Relaxed structures: Fm-3m Au(111) on P213 FeSi(110)

11 cells of Au(111) on 3 of FeSi(110), with [21-3] along [1-11]; the film is strained by +4.3% and −2.2% in the plane and −1.3% along its normal. The learned potential PET-MAD placed the film on the substrate, for up to three pairs of terminations. DFT then relaxed up to 6 Å on each side of the interface, with the rest of the substrate held and the rest of the film rigid, and the same atoms of each slab alone.

The interface (Au55Fe96Si96), relaxed in r2SCAN+rVV10:
247
Lattice="4.3987 6.2207 0 -8.7973 6.2207 0 0 0 50.4" pbc="T T F"
Si -6.142 6.091 7.48
Si -1.744 6.091 7.48
Si 2.655 6.091 7.48
Si -2.653 3.682 8.075
Si 1.746 3.682 8.075
Fe -3.933 5.555 8.055
Fe 0.466 5.555 8.055
Si -2.653 9.903 8.075
Fe -3.933 11.775 8.055
Fe -0.473 3.19 8.706
Fe -4.872 9.41 8.706
Fe -0.473 9.41 8.706
Fe -7.068 7.746 8.865
Fe -2.67 7.746 8.865
Fe 1.729 7.746 8.865
Si -0.42 1.023 9.391
Si -4.818 7.244 9.391
Si -0.42 7.244 9.391
Fe -6.097 5.338 9.614
Fe -1.699 5.338 9.614
Fe 2.7 5.338 9.614
Si -3.991 4.687 10.141
Si 0.408 4.687 10.141
Si -3.991 10.908 10.141
Si -1.794 3.083 10.514
Si -6.192 9.303 10.514
Si -1.793 9.303 10.514
Fe 0.481 2.402 11.081
Si -6.997 6.806 11.087
Si -2.598 6.806 11.087
Si 1.801 6.806 11.087
Fe -3.917 8.622 11.081
Fe 0.481 8.622 11.081
Fe -4.89 6.226 11.796
Fe -0.491 6.226 11.796
Fe 3.907 6.226 11.796
Fe -2.691 4.657 11.963
Fe 1.708 4.657 11.963
Fe -2.691 10.878 11.963
Fe -1.706 2.252 12.639
Si -4.803 4.094 12.643
Si -0.405 4.094 12.643
Fe -6.105 8.473 12.639
Fe -1.706 8.473 12.639
Si -4.803 10.314 12.643
Si 0.401 1.555 13.203
Si -3.997 7.776 13.203
Si 0.401 7.776 13.203
Si -6.197 6.221 13.623
Si -1.798 6.221 13.623
Si 2.601 6.221 13.623
Si -2.601 3.678 14.191
Si 1.798 3.678 14.191
Fe -3.902 5.518 14.191
Fe 0.497 5.518 14.191
Si -2.601 9.899 14.191
Fe -3.902 11.739 14.191
Fe -0.497 3.11 14.893
Fe -4.895 9.331 14.893
Fe -0.497 9.331 14.893
Fe -7.095 7.776 15.044
Fe -2.696 7.776 15.044
Fe 1.703 7.776 15.044
Si -0.401 0.988 15.746
Fe -6.101 5.368 15.746
Fe -1.703 5.368 15.746
Fe 2.696 5.368 15.746
Si -4.8 7.208 15.746
Si -0.401 7.208 15.746
Si -3.997 4.665 16.314
Si 0.401 4.665 16.314
Si -3.997 10.886 16.314
Si -1.798 3.11 16.733
Si -6.197 9.331 16.733
Si -1.798 9.331 16.733
Fe 0.497 2.408 17.301
Si -6.999 6.788 17.301
Si -2.601 6.788 17.301
Si 1.798 6.788 17.301
Fe -3.902 8.629 17.301
Fe 0.497 8.629 17.301
Fe -4.895 6.221 18.003
Fe -0.497 6.221 18.003
Fe 3.902 6.221 18.003
Fe -2.696 4.665 18.154
Fe 1.703 4.665 18.154
Fe -2.696 10.886 18.154
Fe -1.703 2.257 18.856
Si -4.8 4.098 18.856
Si -0.401 4.098 18.856
Fe -6.101 8.478 18.856
Fe -1.703 8.478 18.856
Si -4.8 10.319 18.856
Si 0.401 1.555 19.424
Si -3.997 7.776 19.424
Si 0.401 7.776 19.424
Si -6.197 6.221 19.844
Si -1.798 6.221 19.844
Si 2.601 6.221 19.844
Si -2.601 3.678 20.411
Si 1.798 3.678 20.411
Fe -3.902 5.518 20.411
Fe 0.497 5.518 20.411
Si -2.601 9.899 20.411
Fe -3.902 11.739 20.411
Fe -0.497 3.11 21.114
Fe -4.895 9.331 21.114
Fe -0.497 9.331 21.114
Fe -7.095 7.776 21.264
Fe -2.696 7.776 21.264
Fe 1.703 7.776 21.264
Si -0.401 0.988 21.966
Fe -6.101 5.368 21.966
Fe -1.703 5.368 21.966
Fe 2.696 5.368 21.966
Si -4.8 7.208 21.966
Si -0.401 7.208 21.966
Si -3.997 4.665 22.534
Si 0.401 4.665 22.534
Si -3.997 10.886 22.534
Si -1.798 3.11 22.954
Si -6.197 9.331 22.954
Si -1.798 9.331 22.954
Fe 0.497 2.408 23.522
Si -6.999 6.788 23.522
Si -2.601 6.788 23.522
Si 1.798 6.788 23.522
Fe -3.902 8.629 23.522
Fe 0.497 8.629 23.522
Fe -4.895 6.221 24.224
Fe -0.497 6.221 24.224
Fe 3.902 6.221 24.224
Fe -2.696 4.665 24.375
Fe 1.703 4.665 24.375
Fe -2.696 10.886 24.375
Fe -1.703 2.257 25.077
Si -4.8 4.098 25.077
Si -0.401 4.098 25.077
Fe -6.101 8.478 25.077
Fe -1.703 8.478 25.077
Si -4.8 10.319 25.077
Si 0.401 1.555 25.644
Si -3.997 7.776 25.644
Si 0.401 7.776 25.644
Si -6.197 6.221 26.064
Si -1.798 6.221 26.064
Si 2.601 6.221 26.064
Si -2.61 3.677 26.627
Si 1.796 3.674 26.634
Fe -3.91 5.52 26.623
Fe 0.499 5.513 26.628
Si -2.608 9.899 26.637
Fe -3.904 11.741 26.634
Fe -0.492 3.107 27.319
Fe -4.896 9.34 27.328
Fe -0.503 9.334 27.321
Fe -7.093 7.772 27.488
Fe -2.7 7.771 27.482
Fe 1.701 7.767 27.474
Si -0.391 0.976 28.205
Fe -6.119 5.373 28.189
Fe -1.726 5.354 28.16
Fe 2.694 5.367 28.192
Si -4.8 7.2 28.198
Si -0.411 7.185 28.172
Si -4.012 4.692 28.755
Si 0.402 4.678 28.762
Si -3.985 10.914 28.775
Si -1.825 3.102 29.112
Si -6.196 9.326 29.157
Si -1.796 9.33 29.16
Fe 0.498 2.427 29.719
Fe 0.476 8.64 29.681
Fe -3.901 8.668 29.702
Si -7.023 6.776 29.821
Si -2.627 6.768 29.794
Si 1.779 6.755 29.756
Fe -0.524 6.185 30.377
Fe -4.912 6.254 30.438
Fe -2.694 4.622 30.548
Fe 3.905 6.257 30.47
Fe 1.714 4.619 30.608
Fe -2.655 10.855 30.604
Fe -1.775 2.244 31.206
Si -0.487 4.09 31.182
Si -4.822 10.353 31.209
Si -4.794 4.115 31.251
Fe -6.11 8.498 31.279
Fe -1.687 8.456 31.266
Si 0.445 7.681 31.677
Si -3.905 7.841 31.749
Si 0.426 1.73 31.858
Au 2.236 6.269 32.834
Au -8.224 5.87 33.055
Au 1.438 3.572 33.242
Au -3.238 4.738 33.222
Au -0.527 5.582 33.157
Au -5.524 6.64 33.152
Au -1.804 10.175 33.365
Au -4.666 9.458 33.58
Au -1.228 2.629 33.713
Au -2.481 7.456 33.657
Au 0.331 8.352 33.913
Au -6.718 5.854 35.603
Au 0.926 4.683 35.738
Au -5.077 11.443 35.671
Au -3.902 6.41 35.789
Au 0.244 1.827 35.866
Au -4.71 3.726 35.947
Au -1.894 4.209 35.852
Au -0.982 6.906 35.905
Au 1.908 7.399 35.884
Au -5.872 8.613 35.872
Au -3.058 9.26 35.885
Au -3.043 2.961 38.174
Au -0.244 3.527 38.174
Au 2.555 4.092 38.174
Au -5.043 5.223 38.174
Au -2.244 5.789 38.174
Au 0.556 6.354 38.174
Au 3.355 6.92 38.174
Au -7.042 7.486 38.174
Au -4.243 8.051 38.174
Au -1.444 8.617 38.174
Au -3.443 10.879 38.174
Au -1.457 2.337 40.509
Au 1.342 2.903 40.509
Au -3.457 4.599 40.509
Au -0.658 5.165 40.509
Au 2.141 5.731 40.509
Au -8.255 6.296 40.509
Au -5.456 6.862 40.509
Au -2.657 7.427 40.509
Au 0.142 7.993 40.509
Au -4.657 9.689 40.509
Au -1.857 10.255 40.509
Au 0.124 1.71 42.895
Au -4.675 3.407 42.895
Au -1.876 3.972 42.895
Au 0.924 4.538 42.895
Au -6.674 5.669 42.895
Au -3.875 6.234 42.895
Au -1.076 6.8 42.895
Au 1.723 7.365 42.895
Au -5.874 8.496 42.895
Au -3.075 9.062 42.895
Au -5.075 11.324 42.895

The strained slab of Fm-3m Au(111) alone (Au55), relaxed in r2SCAN+rVV10:
55
Lattice="4.3987 6.2207 0 -8.7973 6.2207 0 0 0 23.04" pbc="T T F"
Au -1.425 2.521 6.837
Au 1.374 3.085 6.835
Au -3.425 4.785 6.836
Au -0.625 5.348 6.837
Au 2.174 5.914 6.836
Au -8.223 6.478 6.835
Au -5.424 7.045 6.834
Au -2.625 7.612 6.835
Au 0.174 8.176 6.836
Au -4.623 9.872 6.835
Au -1.824 10.439 6.835
Au 0.138 1.877 9.195
Au -4.661 3.574 9.195
Au -1.862 4.14 9.195
Au 0.938 4.704 9.196
Au -6.66 5.836 9.195
Au -3.862 6.402 9.195
Au -1.062 6.968 9.195
Au 1.737 7.532 9.196
Au -5.86 8.664 9.195
Au -3.061 9.229 9.195
Au -5.06 11.491 9.195
Au -3.099 2.928 11.521
Au -0.3 3.493 11.521
Au 2.499 4.059 11.521
Au -5.099 5.19 11.521
Au -2.3 5.755 11.521
Au 0.499 6.321 11.521
Au 3.298 6.887 11.521
Au -7.098 7.452 11.521
Au -4.299 8.018 11.521
Au -1.5 8.583 11.521
Au -3.499 10.845 11.521
Au -1.514 2.304 13.856
Au 1.285 2.87 13.856
Au -3.513 4.566 13.856
Au -0.714 5.132 13.856
Au 2.085 5.697 13.856
Au -8.312 6.263 13.856
Au -5.512 6.828 13.856
Au -2.713 7.394 13.856
Au 0.086 7.959 13.856
Au -4.713 9.656 13.856
Au -1.914 10.221 13.856
Au 0.068 1.677 16.242
Au -4.731 3.373 16.242
Au -1.932 3.939 16.242
Au 0.867 4.504 16.242
Au -6.73 5.635 16.242
Au -3.931 6.201 16.242
Au -1.132 6.766 16.242
Au 1.667 7.332 16.242
Au -5.93 8.463 16.242
Au -3.131 9.028 16.242
Au -5.131 11.29 16.242
